Relaxed structures: amorphous Ta0.6Nd0.4O1.28N0.55 on 4H-SiC

The learned potential PET-MAD made the insulator by melting and quenching. DFT then relaxed each cell, the stacks only partly.

A periodic stack with two interfaces, and hydrogen caps where the channel is cut (C120H24N21Nd13O50Si120Ta20), relaxed in r2SCAN:
368
Lattice="9.2284 5.328 0 -9.2284 5.328 0 0 0 45.3378" pbc="T T T"
Si -3.072 5.306 0.004
Si 0.003 5.283 0.001
Si 6.152 5.349 0.009
Si -1.55 8.013 0.137
C -3.098 1.79 0.629
C -0.002 1.757 0.555
C 3.071 1.785 0.618
C -1.542 4.419 0.622
C 1.547 4.434 0.618
C 4.623 4.434 0.595
C -4.627 4.457 0.616
C -0.005 7.081 0.598
C 3.054 7.133 0.559
C 1.533 9.764 0.556
C 7.691 4.459 0.661
C -3.074 7.088 0.656
Si -3.08 1.78 2.51
Si 0.001 1.769 2.484
Si 3.074 1.781 2.509
Si -4.617 4.443 2.508
Si -1.54 4.433 2.511
Si 1.541 4.434 2.505
Si 4.616 4.437 2.499
Si 7.692 4.449 2.531
Si -3.079 7.098 2.535
Si 0.006 7.095 2.51
Si 3.07 7.114 2.482
Si 1.538 9.766 2.484
C -1.538 0.888 3.142
C 1.538 0.888 3.142
C -6.152 3.552 3.142
C -3.076 3.552 3.142
C 0 3.552 3.142
C 3.076 3.552 3.142
C 6.152 3.552 3.142
C -4.614 6.216 3.142
C -1.538 6.216 3.142
C 1.538 6.216 3.142
C 4.614 6.216 3.142
C 0 8.88 3.142
Si -1.538 0.888 5.036
Si 1.538 0.888 5.036
Si -6.152 3.552 5.036
Si -3.076 3.552 5.036
Si 0 3.552 5.036
Si 3.076 3.552 5.036
Si 6.152 3.552 5.036
Si -4.614 6.216 5.036
Si -1.538 6.216 5.036
Si 1.538 6.216 5.036
Si 4.614 6.216 5.036
Si 0 8.88 5.036
C -3.076 1.776 5.666
C 0 1.776 5.666
C 3.076 1.776 5.666
C -7.69 4.44 5.666
C -4.614 4.44 5.666
C -1.538 4.44 5.666
C 1.538 4.44 5.666
C 4.614 4.44 5.666
C 7.69 4.44 5.666
C -3.076 7.104 5.666
C 0 7.104 5.666
C 3.076 7.104 5.666
Si -3.076 1.776 7.554
Si 0 1.776 7.554
Si 3.076 1.776 7.554
Si -7.69 4.44 7.554
Si -4.614 4.44 7.554
Si -1.538 4.44 7.554
Si 1.538 4.44 7.554
Si 4.614 4.44 7.554
Si 7.69 4.44 7.554
Si -3.076 7.104 7.554
Si 0 7.104 7.554
Si 3.076 7.104 7.554
C 0 0 8.178
C -4.614 2.664 8.178
C -1.538 2.664 8.178
C 1.538 2.664 8.178
C 4.614 2.664 8.178
C -6.152 5.328 8.178
C -3.076 5.328 8.178
C 0 5.328 8.178
C 3.076 5.328 8.178
C 6.152 5.328 8.178
C -1.538 7.992 8.178
C 1.538 7.992 8.178
Si 0 0 10.071
Si -4.614 2.664 10.071
Si -1.538 2.664 10.071
Si 1.538 2.664 10.071
Si 4.614 2.664 10.071
Si -6.152 5.328 10.071
Si -3.076 5.328 10.071
Si 0 5.328 10.071
Si 3.076 5.328 10.071
Si 6.152 5.328 10.071
Si -1.538 7.992 10.071
Si 1.538 7.992 10.071
C -3.076 1.776 10.702
C 0 1.776 10.702
C 3.076 1.776 10.702
C -7.69 4.44 10.702
C -4.614 4.44 10.702
C -1.538 4.44 10.702
C 1.538 4.44 10.702
C 4.614 4.44 10.702
C 7.69 4.44 10.702
C -3.076 7.104 10.702
C 0 7.104 10.702
C 3.076 7.104 10.702
H -3.076 1.776 11.772
H 0 1.776 11.772
H 3.076 1.776 11.772
H -7.69 4.44 11.772
H -4.614 4.44 11.772
H -1.538 4.44 11.772
H 1.538 4.44 11.772
H 4.614 4.44 11.772
H 7.69 4.44 11.772
H -3.076 7.104 11.772
H 0 7.104 11.772
H 3.076 7.104 11.772
H -3.076 1.776 15.632
H 0 1.776 15.632
H 3.076 1.776 15.632
H -7.69 4.44 15.632
H -4.614 4.44 15.632
H -1.538 4.44 15.632
H 1.538 4.44 15.632
H 4.614 4.44 15.632
H 7.69 4.44 15.632
H -3.076 7.104 15.632
H 0 7.104 15.632
H 3.076 7.104 15.632
C -3.076 1.776 16.702
C 0 1.776 16.702
C 3.076 1.776 16.702
C -7.69 4.44 16.702
C -4.614 4.44 16.702
C -1.538 4.44 16.702
C 1.538 4.44 16.702
C 4.614 4.44 16.702
C 7.69 4.44 16.702
C -3.076 7.104 16.702
C 0 7.104 16.702
C 3.076 7.104 16.702
Si 0 0 17.333
Si -4.614 2.664 17.333
Si -1.538 2.664 17.333
Si 1.538 2.664 17.333
Si 4.614 2.664 17.333
Si -6.152 5.328 17.333
Si -3.076 5.328 17.333
Si 0 5.328 17.333
Si 3.076 5.328 17.333
Si 6.152 5.328 17.333
Si -1.538 7.992 17.333
Si 1.538 7.992 17.333
C 0 0 19.227
C -4.614 2.664 19.227
C -1.538 2.664 19.227
C 1.538 2.664 19.227
C 4.614 2.664 19.227
C -6.152 5.328 19.227
C -3.076 5.328 19.227
C 0 5.328 19.227
C 3.076 5.328 19.227
C 6.152 5.328 19.227
C -1.538 7.992 19.227
C 1.538 7.992 19.227
Si -3.076 1.776 19.85
Si 0 1.776 19.85
Si 3.076 1.776 19.85
Si -7.69 4.44 19.85
Si -4.614 4.44 19.85
Si -1.538 4.44 19.85
Si 1.538 4.44 19.85
Si 4.614 4.44 19.85
Si 7.69 4.44 19.85
Si -3.076 7.104 19.85
Si 0 7.104 19.85
Si 3.076 7.104 19.85
C -3.076 1.776 21.738
C 0 1.776 21.738
C 3.076 1.776 21.738
C -7.69 4.44 21.738
C -4.614 4.44 21.738
C -1.538 4.44 21.738
C 1.538 4.44 21.738
C 4.614 4.44 21.738
C 7.69 4.44 21.738
C -3.076 7.104 21.738
C 0 7.104 21.738
C 3.076 7.104 21.738
Si -1.538 0.888 22.369
Si 1.538 0.888 22.369
Si -6.152 3.552 22.369
Si -3.076 3.552 22.369
Si 0 3.552 22.369
Si 3.076 3.552 22.369
Si 6.152 3.552 22.369
Si -4.614 6.216 22.369
Si -1.538 6.216 22.369
Si 1.538 6.216 22.369
Si 4.614 6.216 22.369
Si 0 8.88 22.369
C -1.538 0.888 24.262
C 1.538 0.888 24.262
C -6.152 3.552 24.262
C -3.076 3.552 24.262
C 0 3.552 24.262
C 3.076 3.552 24.262
C 6.152 3.552 24.262
C -4.614 6.216 24.262
C -1.538 6.216 24.262
C 1.538 6.216 24.262
C 4.614 6.216 24.262
C 0 8.88 24.262
Si -3.072 1.777 24.886
Si 0 1.778 24.896
Si 3.08 1.778 24.906
Si -4.613 4.446 24.892
Si -1.537 4.439 24.902
Si 1.533 4.435 24.89
Si 4.614 4.438 24.875
Si 7.69 4.442 24.888
Si -3.074 7.103 24.901
Si 0.003 7.099 24.932
Si 3.074 7.099 24.919
Si 1.539 9.758 24.901
C 4.615 4.432 26.737
C -3.067 1.779 26.761
C 0.008 1.772 26.805
C -1.537 4.433 26.787
C 1.527 4.416 26.767
C -4.612 4.464 26.78
C 7.685 4.457 26.772
C -6.14 7.108 26.831
C -3.068 7.106 26.804
C 3.081 7.08 26.849
C 1.54 9.748 26.8
C 0.003 7.085 26.871
Si -4.587 2.684 27.396
Si -1.539 2.652 27.422
Si 1.538 2.66 27.42
Si 4.641 2.685 27.411
Si -6.146 5.322 27.411
Si -3.062 5.335 27.416
Si 3.068 5.262 27.387
Si 6.128 5.345 27.368
Si 9.218 5.323 27.378
Si -1.54 8.021 27.441
Si 0.007 5.276 27.474
Si 1.546 7.963 27.52
O 3.028 5.049 29.019
O -9.166 5.306 29.048
O 6.008 5.319 29.003
O 1.553 2.688 29.097
N -4.415 2.831 29.076
O 4.684 2.843 29.071
O 0.041 5.122 29.106
O -6.256 5.295 29.078
O -2.998 5.296 29.088
N -1.684 8.2 29.139
N -1.524 2.724 29.164
N 1.588 8.036 29.299
Ta -7.737 4.483 29.97
Ta -2.968 3.608 30.09
Ta 6.257 3.765 30.186
Ta 3.005 3.368 30.419
Nd 3.619 6.757 30.436
Ta -0.1 3.286 30.607
Nd -0.925 6.54 30.704
O 4.448 4.405 31.267
O -5.901 7.118 31.299
N -1.468 4.297 31.354
N 1.563 4.021 31.526
O 7.131 4.934 31.512
O -2.851 7.697 31.584
O -0.187 1.69 31.73
O -3.647 2.605 31.686
N 1.373 9.824 31.903
O 0.356 7.042 32.543
N 3.193 7.145 32.727
Nd 1.914 1.445 33.031
Ta 7.96 5.791 33.03
Nd 5.518 3.402 33.395
Ta 4.848 7.588 33.444
Ta 0.813 8.663 33.444
Nd 1.923 5.46 33.723
N 6.254 6.135 33.945
N -0.914 9.392 33.899
O 3.243 3.283 34.023
O -0.122 1.419 34.336
O -4.323 3.822 34.535
N -7.387 4.968 34.819
O 1.349 7.496 34.923
O 4.121 6.598 35.172
O -3.76 7.3 35.39
O 1.731 4.699 36.028
Ta 5.854 6.116 36.012
Ta 0.534 0.352 36.072
Nd -3.095 5.289 36.058
Nd 2.973 8.57 36.086
Nd 3.393 2.994 36.317
O 7.719 5.624 36.371
N -1.004 6.146 36.397
O 5.285 4.453 36.578
O 1.332 1.76 37.035
Nd -1.578 8.502 36.959
O -3.594 2.253 37.179
Ta 0.658 5.73 37.211
N 0.652 9.531 37.4
O 2.157 7.007 37.635
O -3.569 5.448 38.36
N -6.074 4.174 38.536
O 0.21 4.432 38.498
N 3.669 2.253 38.741
O -0.075 7.216 38.701
O -2.666 8.219 38.924
Ta 1.442 8.414 38.994
Nd 4.736 7.532 39.368
Nd 1.224 2.435 39.45
Ta -5.172 5.482 39.526
O 4.533 5.113 39.641
Nd -1.669 5.931 39.688
Ta 4.89 3.269 39.773
O 2.61 7.309 40.168
O 0.811 9.116 40.725
N -4.384 4.275 40.839
O -6.562 6.255 40.896
O -3.658 6.957 40.986
O 1.098 4.198 41.057
O -0.265 1.855 41.354
O 3.657 3.302 41.36
O -1.636 4.306 41.431
N 6.033 7.121 41.369
O 7.609 4.49 41.58
Nd 2.944 5.51 41.579
O -1.045 7.178 41.663
Ta -3.368 3.559 42.282
Ta 7.41 6.244 42.341
Ta -0.145 8.768 42.305
Ta -0.084 3.588 42.436
Ta 3.037 1.813 42.604
Ta -2.885 6.996 42.755
N 1.571 2.656 43.51
N -1.561 2.607 43.563
N -3.012 5.313 43.585
N -4.501 7.759 43.598
O 1.191 8.06 43.586
O -0.137 10.454 43.598
O -4.538 2.88 43.676
O 0.019 5.049 43.696
O 3.107 5.399 43.72
O -6.159 5.517 43.665
O 6.281 5.471 43.728
O -1.637 8.096 43.817
Si 1.492 7.994 45.236
Si -1.561 2.646 45.305
Si -4.622 2.692 45.31
Si 1.542 2.668 45.287
Si -6.154 5.346 45.31
Si 3.084 5.341 45.308
Si -4.601 7.976 45.332
Si -0.015 10.623 45.266

A periodic stack with two interfaces, and hydrogen caps where the channel is cut (C120H24N21Nd13O50Si120Ta20), relaxed in r2SCAN:
368
Lattice="9.2284 5.328 0 -9.2284 5.328 0 0 0 45.0679" pbc="T T T"
Si -4.589 7.979 0.015
Si -1.51 7.976 -0.001
Si -3.079 5.325 0.105
Si 1.534 7.992 0.09
C -0.005 1.815 0.559
C -1.528 4.449 0.626
C 1.557 4.42 0.575
C 4.635 4.441 0.597
C -7.713 4.462 0.599
C -4.638 4.451 0.626
C -6.144 7.089 0.596
C 0.011 7.089 0.648
C 3.081 7.103 0.605
C 6.128 7.113 0.604
C -1.531 9.771 0.583
C -3.054 7.105 0.659
Si -0.001 1.788 2.483
Si -7.696 4.449 2.508
Si -4.624 4.441 2.516
Si -1.53 4.438 2.515
Si 1.541 4.432 2.484
Si 4.619 4.441 2.497
Si -6.152 7.099 2.499
Si -3.07 7.106 2.534
Si 0 7.098 2.525
Si 3.083 7.099 2.505
Si 6.145 7.106 2.497
Si -1.536 9.767 2.498
C -1.538 0.888 3.142
C 1.538 0.888 3.142
C -6.152 3.552 3.142
C -3.076 3.552 3.142
C 0 3.552 3.142
C 3.076 3.552 3.142
C 6.152 3.552 3.142
C -4.614 6.216 3.142
C -1.538 6.216 3.142
C 1.538 6.216 3.142
C 4.614 6.216 3.142
C 0 8.88 3.142
Si -1.538 0.888 5.036
Si 1.538 0.888 5.036
Si -6.152 3.552 5.036
Si -3.076 3.552 5.036
Si 0 3.552 5.036
Si 3.076 3.552 5.036
Si 6.152 3.552 5.036
Si -4.614 6.216 5.036
Si -1.538 6.216 5.036
Si 1.538 6.216 5.036
Si 4.614 6.216 5.036
Si 0 8.88 5.036
C -3.076 1.776 5.666
C 0 1.776 5.666
C 3.076 1.776 5.666
C -7.69 4.44 5.666
C -4.614 4.44 5.666
C -1.538 4.44 5.666
C 1.538 4.44 5.666
C 4.614 4.44 5.666
C 7.69 4.44 5.666
C -3.076 7.104 5.666
C 0 7.104 5.666
C 3.076 7.104 5.666
Si -3.076 1.776 7.554
Si 0 1.776 7.554
Si 3.076 1.776 7.554
Si -7.69 4.44 7.554
Si -4.614 4.44 7.554
Si -1.538 4.44 7.554
Si 1.538 4.44 7.554
Si 4.614 4.44 7.554
Si 7.69 4.44 7.554
Si -3.076 7.104 7.554
Si 0 7.104 7.554
Si 3.076 7.104 7.554
C 0 0 8.178
C -4.614 2.664 8.178
C -1.538 2.664 8.178
C 1.538 2.664 8.178
C 4.614 2.664 8.178
C -6.152 5.328 8.178
C -3.076 5.328 8.178
C 0 5.328 8.178
C 3.076 5.328 8.178
C 6.152 5.328 8.178
C -1.538 7.992 8.178
C 1.538 7.992 8.178
Si 0 0 10.071
Si -4.614 2.664 10.071
Si -1.538 2.664 10.071
Si 1.538 2.664 10.071
Si 4.614 2.664 10.071
Si -6.152 5.328 10.071
Si -3.076 5.328 10.071
Si 0 5.328 10.071
Si 3.076 5.328 10.071
Si 6.152 5.328 10.071
Si -1.538 7.992 10.071
Si 1.538 7.992 10.071
C -3.076 1.776 10.702
C 0 1.776 10.702
C 3.076 1.776 10.702
C -7.69 4.44 10.702
C -4.614 4.44 10.702
C -1.538 4.44 10.702
C 1.538 4.44 10.702
C 4.614 4.44 10.702
C 7.69 4.44 10.702
C -3.076 7.104 10.702
C 0 7.104 10.702
C 3.076 7.104 10.702
H -3.076 1.776 11.772
H 0 1.776 11.772
H 3.076 1.776 11.772
H -7.69 4.44 11.772
H -4.614 4.44 11.772
H -1.538 4.44 11.772
H 1.538 4.44 11.772
H 4.614 4.44 11.772
H 7.69 4.44 11.772
H -3.076 7.104 11.772
H 0 7.104 11.772
H 3.076 7.104 11.772
H -3.076 1.776 15.632
H 0 1.776 15.632
H 3.076 1.776 15.632
H -7.69 4.44 15.632
H -4.614 4.44 15.632
H -1.538 4.44 15.632
H 1.538 4.44 15.632
H 4.614 4.44 15.632
H 7.69 4.44 15.632
H -3.076 7.104 15.632
H 0 7.104 15.632
H 3.076 7.104 15.632
C -3.076 1.776 16.702
C 0 1.776 16.702
C 3.076 1.776 16.702
C -7.69 4.44 16.702
C -4.614 4.44 16.702
C -1.538 4.44 16.702
C 1.538 4.44 16.702
C 4.614 4.44 16.702
C 7.69 4.44 16.702
C -3.076 7.104 16.702
C 0 7.104 16.702
C 3.076 7.104 16.702
Si 0 0 17.333
Si -4.614 2.664 17.333
Si -1.538 2.664 17.333
Si 1.538 2.664 17.333
Si 4.614 2.664 17.333
Si -6.152 5.328 17.333
Si -3.076 5.328 17.333
Si 0 5.328 17.333
Si 3.076 5.328 17.333
Si 6.152 5.328 17.333
Si -1.538 7.992 17.333
Si 1.538 7.992 17.333
C 0 0 19.227
C -4.614 2.664 19.227
C -1.538 2.664 19.227
C 1.538 2.664 19.227
C 4.614 2.664 19.227
C -6.152 5.328 19.227
C -3.076 5.328 19.227
C 0 5.328 19.227
C 3.076 5.328 19.227
C 6.152 5.328 19.227
C -1.538 7.992 19.227
C 1.538 7.992 19.227
Si -3.076 1.776 19.85
Si 0 1.776 19.85
Si 3.076 1.776 19.85
Si -7.69 4.44 19.85
Si -4.614 4.44 19.85
Si -1.538 4.44 19.85
Si 1.538 4.44 19.85
Si 4.614 4.44 19.85
Si 7.69 4.44 19.85
Si -3.076 7.104 19.85
Si 0 7.104 19.85
Si 3.076 7.104 19.85
C -3.076 1.776 21.738
C 0 1.776 21.738
C 3.076 1.776 21.738
C -7.69 4.44 21.738
C -4.614 4.44 21.738
C -1.538 4.44 21.738
C 1.538 4.44 21.738
C 4.614 4.44 21.738
C 7.69 4.44 21.738
C -3.076 7.104 21.738
C 0 7.104 21.738
C 3.076 7.104 21.738
Si -1.538 0.888 22.368
Si 1.538 0.888 22.368
Si -6.152 3.552 22.368
Si -3.076 3.552 22.368
Si 0 3.552 22.368
Si 3.076 3.552 22.368
Si 6.152 3.552 22.368
Si -4.614 6.216 22.368
Si -1.538 6.216 22.368
Si 1.538 6.216 22.368
Si 4.614 6.216 22.368
Si 0 8.88 22.368
C -1.538 0.888 24.262
C 1.538 0.888 24.262
C -6.152 3.552 24.262
C -3.076 3.552 24.262
C 0 3.552 24.262
C 3.076 3.552 24.262
C 6.152 3.552 24.262
C -4.614 6.216 24.262
C -1.538 6.216 24.262
C 1.538 6.216 24.262
C 4.614 6.216 24.262
C 0 8.88 24.262
Si 0 1.783 24.875
Si -4.599 4.428 24.901
Si -1.541 4.439 24.921
Si 1.529 4.446 24.906
Si 4.611 4.435 24.887
Si 7.689 4.441 24.887
Si -6.155 7.097 24.915
Si -3.068 7.107 24.925
Si -0.008 7.1 24.907
Si 3.079 7.104 24.911
Si 6.145 7.101 24.898
Si 1.542 9.759 24.868
C 0.001 1.793 26.744
C 1.549 9.742 26.728
C -4.572 4.413 26.786
C -1.549 4.431 26.818
C 4.593 4.418 26.773
C 1.516 4.458 26.814
C 7.699 4.458 26.778
C -0.025 7.096 26.803
C 3.076 7.099 26.835
C 6.136 7.079 26.791
C -6.163 7.074 26.864
C -3.057 7.123 26.854
Si 0.038 0.024 27.312
Si -1.545 2.639 27.407
Si 1.497 2.687 27.416
Si -6.121 5.232 27.358
Si 3.059 5.313 27.401
Si 6.137 5.294 27.397
Si -4.61 7.982 27.435
Si 1.502 7.976 27.405
Si -3.069 5.329 27.511
Si -0.044 5.336 27.503
Si -1.506 8.045 27.459
Si 4.632 7.98 27.491
O -9.04 5.377 28.924
O -6.027 4.979 28.993
N -1.628 2.491 29.118
O 4.561 2.74 29.112
O 1.411 2.755 29.064
O 3.106 5.211 29.094
N 5.968 5.231 29.139
O -3.086 5.423 29.126
O -0.144 5.355 29.132
N 1.421 8.01 29.131
O -1.378 8.273 29.13
N 4.627 7.895 29.29
Ta 6.235 7.017 30.109
Ta 4.455 4.517 30.185
Ta 2.838 8.518 30.18
Nd -6.633 6.697 30.3
Ta -0.12 9.426 30.378
Nd -0.215 3.697 30.675
Nd -2.176 6.684 30.767
O -7.57 4.639 31.042
O 8.054 5.34 31.263
O 3.768 3.098 31.483
O 4.954 5.769 31.493
N -0.248 7.991 31.748
O -2.46 2.451 31.823
N 2.67 7.524 31.821
N 1.127 2.116 32.322
O 1.915 4.794 32.255
N -0.846 5.386 32.274
Ta 0.939 6.521 32.439
O -2.826 8.203 32.597
Ta 2.515 3.133 33.004
Nd 4.679 7.775 33.119
Nd -0.911 1.162 33.281
O -3.948 4.746 33.558
Ta -1.226 8.076 33.64
O -5.377 7.12 33.856
N 0.524 6.995 34.211
N -1.385 9.781 34.467
Nd -1.743 4.873 34.636
Nd 5.303 3.739 34.74
O 4.545 6.103 34.73
O -2.514 2.392 34.758
O -6.21 3.982 34.837
O 2.455 3.672 34.9
O -2.308 7.128 34.93
Ta -5.095 5.462 34.953
N 0.226 1.112 35.565
Nd 2.01 7.553 36.001
O -0.059 3.877 36.068
Ta 1.303 2.616 36.151
O -3.815 4.9 36.209
Ta 5.751 6.865 36.207
Ta 8.472 5.024 36.378
O -5.976 6.703 36.449
N 6.321 5.069 36.624
O 0.397 8.945 36.777
O 4.145 7.522 37.047
O -2.576 2.329 37.766
N 1.477 2.455 38.058
O 1.487 6.881 38.227
O 8.453 5.49 38.304
Nd -4.193 3.931 38.405
O -6.672 4.785 38.509
O -1.876 8.101 38.542
Ta -6.279 6.576 38.576
O -4.291 6.429 38.7
O -1.949 4.941 38.783
Nd -0.619 2.846 39.147
Nd 6.204 4.761 39.088
Nd 0.391 8.933 39.244
Ta -2.487 6.584 39.483
O 3.863 5.094 39.727
Ta 2.113 5.845 39.655
O 0.986 4.498 40.094
N 2.778 1.663 40.559
O -0.892 6.972 40.732
O -4.904 3.587 40.79
O -3.48 8.043 40.788
O -2.568 2.256 40.91
O 7.551 4.932 40.876
N 1.961 7.068 41.125
O 0.026 1.684 41.194
N -7.71 4.475 41.218
O -3.056 5.465 41.151
Nd 3.481 3.74 41.827
Ta -7.562 6.287 41.922
Ta 2.851 8.655 41.966
Ta -1.599 0.948 42.167
Ta -3.24 3.629 42.225
Ta 0.183 6.917 42.368
Ta -3.027 7.109 42.422
O 1.776 2.499 43.319
N -1.853 2.76 43.301
N -4.71 2.934 43.285
O -6.339 5.228 43.334
N 0.079 5.379 43.298
N -1.436 7.809 43.317
O -0.101 0.253 43.366
O 3.178 5.267 43.401
O 6.343 5.439 43.381
N -4.443 7.857 43.373
O -3.102 5.318 43.506
O 1.485 8.002 43.49
Si -0.024 0.043 45.031
Si -4.635 2.689 45.021
Si -1.585 2.7 45.016
Si 1.579 2.653 44.978
Si -6.171 5.322 45.01
Si 0.023 5.308 45.019
Si 3.096 5.319 45.005
Si 6.161 5.345 45.029
